Relaxed structures from a DFT study of Mn substituting for Si at the (112)[1-10] symmetric tilt grain boundary in C11b MoSi2

They can include metastable forms and reference structures, such as a clean host or a free molecule. Learned potentials proposed many of the starting structures, and made any amorphous part.

A bicrystal and its third vector (MnMo56Si111, net moment 4 μB), relaxed in r2SCAN:
168
Lattice="9.056 0 0 4.528 9.0347 0 0 0 28.2032" pbc="T T T"
Mo 1.132 0.516 0
Mo 5.66 0.516 0
Mo 5.66 5.034 0
Mo 10.188 5.034 0
Si 3.396 4.015 1.13
Si 7.924 4.015 1.13
Si 7.924 8.532 1.13
Si 12.452 8.532 1.13
Si 5.66 2.734 1.344
Si 10.188 2.733 1.344
Si 5.66 7.251 1.343
Si 10.188 7.251 1.342
Mo 3.396 1.692 2.199
Mo 7.924 1.692 2.199
Mo 3.396 6.21 2.199
Mo 7.924 6.21 2.199
Si 1.132 0.558 2.749
Si 5.66 0.558 2.746
Si 5.66 5.075 2.747
Si 10.188 5.075 2.746
Si 3.396 3.954 3.555
Si 7.923 3.954 3.555
Si 7.923 8.472 3.556
Si 12.452 8.472 3.556
Mo 5.66 2.819 4.086
Mo 10.188 2.818 4.088
Mo 5.66 7.336 4.089
Mo 10.188 7.336 4.087
Si 3.395 1.699 4.744
Si 7.924 1.699 4.744
Si 3.395 6.216 4.742
Si 7.923 6.216 4.742
Si 5.659 0.549 5.411
Si 1.131 0.551 5.424
Si 5.659 5.067 5.414
Si 10.187 5.067 5.409
Mo 3.395 3.949 6.084
Mo 7.924 3.949 6.084
Mo 7.922 8.468 6.085
Mo 12.452 8.468 6.085
Si 5.659 2.829 6.702
Si 10.187 2.829 6.702
Si 5.659 7.348 6.701
Si 10.187 7.347 6.702
Si 3.395 1.679 7.396
Si 7.923 1.679 7.396
Si 3.395 6.203 7.397
Si 7.923 6.203 7.397
Mo 1.131 0.56 8.029
Mo 5.659 0.559 8.006
Mo 5.659 5.075 8.007
Mo 10.187 5.078 8
Si 3.397 3.963 8.688
Si 7.921 3.963 8.688
Si 7.918 8.483 8.703
Si 12.456 8.483 8.703
Si 10.187 2.796 9.329
Si 5.659 7.339 9.331
Si 5.659 2.811 9.359
Si 10.187 7.325 9.35
Mo 3.394 1.687 10.005
Mo 7.924 1.687 10.005
Mo 3.397 6.212 9.998
Mo 7.921 6.212 9.998
Si 5.659 0.541 10.538
Si 10.187 5.07 10.532
Si 5.659 5.085 10.561
Si 1.131 0.565 10.692
Si 3.398 3.95 11.346
Si 7.919 3.95 11.346
Si 7.905 8.472 11.37
Si 12.468 8.472 11.37
Mo 5.659 2.805 11.886
Mo 10.187 2.875 11.853
Mo 5.659 7.27 11.888
Mo 10.187 7.324 11.892
Si 3.347 1.723 12.699
Si 7.97 1.723 12.699
Si 3.361 6.253 12.738
Si 7.956 6.252 12.738
Si 5.659 0.5 12.956
Si 5.658 4.986 12.969
Si 10.186 5.018 12.965
Mn 1.13 1.618 14.102
Mo 3.347 3.97 14.102
Mo 7.971 3.97 14.102
Si 5.659 8.252 14.102
Mo 8.055 8.44 14.102
Mo 12.318 8.441 14.102
Si 5.659 0.5 15.248
Si 5.658 4.986 15.234
Si 10.187 5.018 15.238
Si 3.347 1.723 15.504
Si 7.97 1.723 15.504
Si 3.361 6.253 15.465
Si 7.956 6.253 15.465
Mo 5.659 2.805 16.317
Mo 5.659 7.27 16.315
Mo 10.187 7.324 16.312
Mo 10.187 2.875 16.35
Si 7.905 8.472 16.833
Si 12.468 8.472 16.833
Si 3.398 3.95 16.857
Si 7.919 3.95 16.857
Si 1.131 0.565 17.511
Si 5.659 5.085 17.643
Si 5.659 0.541 17.665
Si 10.187 5.069 17.671
Mo 3.394 1.687 18.198
Mo 7.924 1.687 18.198
Mo 3.397 6.212 18.205
Mo 7.921 6.212 18.205
Si 5.659 2.811 18.844
Si 10.187 2.796 18.874
Si 5.659 7.339 18.872
Si 10.187 7.325 18.853
Si 3.397 3.963 19.515
Si 7.921 3.963 19.515
Si 7.919 8.483 19.5
Si 12.456 8.483 19.5
Mo 1.131 0.56 20.175
Mo 5.659 0.559 20.198
Mo 5.659 5.075 20.197
Mo 10.187 5.078 20.203
Si 3.395 1.679 20.807
Si 7.923 1.679 20.807
Si 3.395 6.203 20.806
Si 7.923 6.203 20.806
Si 5.659 2.829 21.501
Si 10.187 2.829 21.501
Si 5.659 7.348 21.502
Si 10.187 7.347 21.501
Mo 3.395 3.949 22.119
Mo 7.924 3.949 22.119
Mo 7.922 8.468 22.118
Mo 12.452 8.468 22.118
Si 5.659 0.549 22.792
Si 1.131 0.551 22.779
Si 5.66 5.067 22.789
Si 10.187 5.067 22.794
Si 3.395 1.699 23.459
Si 7.924 1.699 23.459
Si 3.396 6.216 23.46
Si 7.924 6.216 23.46
Mo 5.66 2.819 24.117
Mo 10.188 2.818 24.115
Mo 5.66 7.336 24.115
Mo 10.188 7.336 24.116
Si 3.396 3.954 24.648
Si 7.923 3.954 24.648
Si 7.923 8.472 24.646
Si 12.452 8.473 24.646
Si 1.132 0.558 25.454
Si 5.66 0.558 25.457
Si 5.66 5.075 25.456
Si 10.188 5.075 25.457
Mo 3.396 1.692 26.004
Mo 7.924 1.692 26.004
Mo 3.396 6.21 26.004
Mo 7.924 6.21 26.004
Si 5.66 2.734 26.859
Si 10.188 2.733 26.859
Si 5.66 7.251 26.86
Si 10.188 7.251 26.861
Si 3.396 4.015 27.073
Si 7.924 4.015 27.073
Si 7.924 8.532 27.073
Si 12.452 8.532 27.073
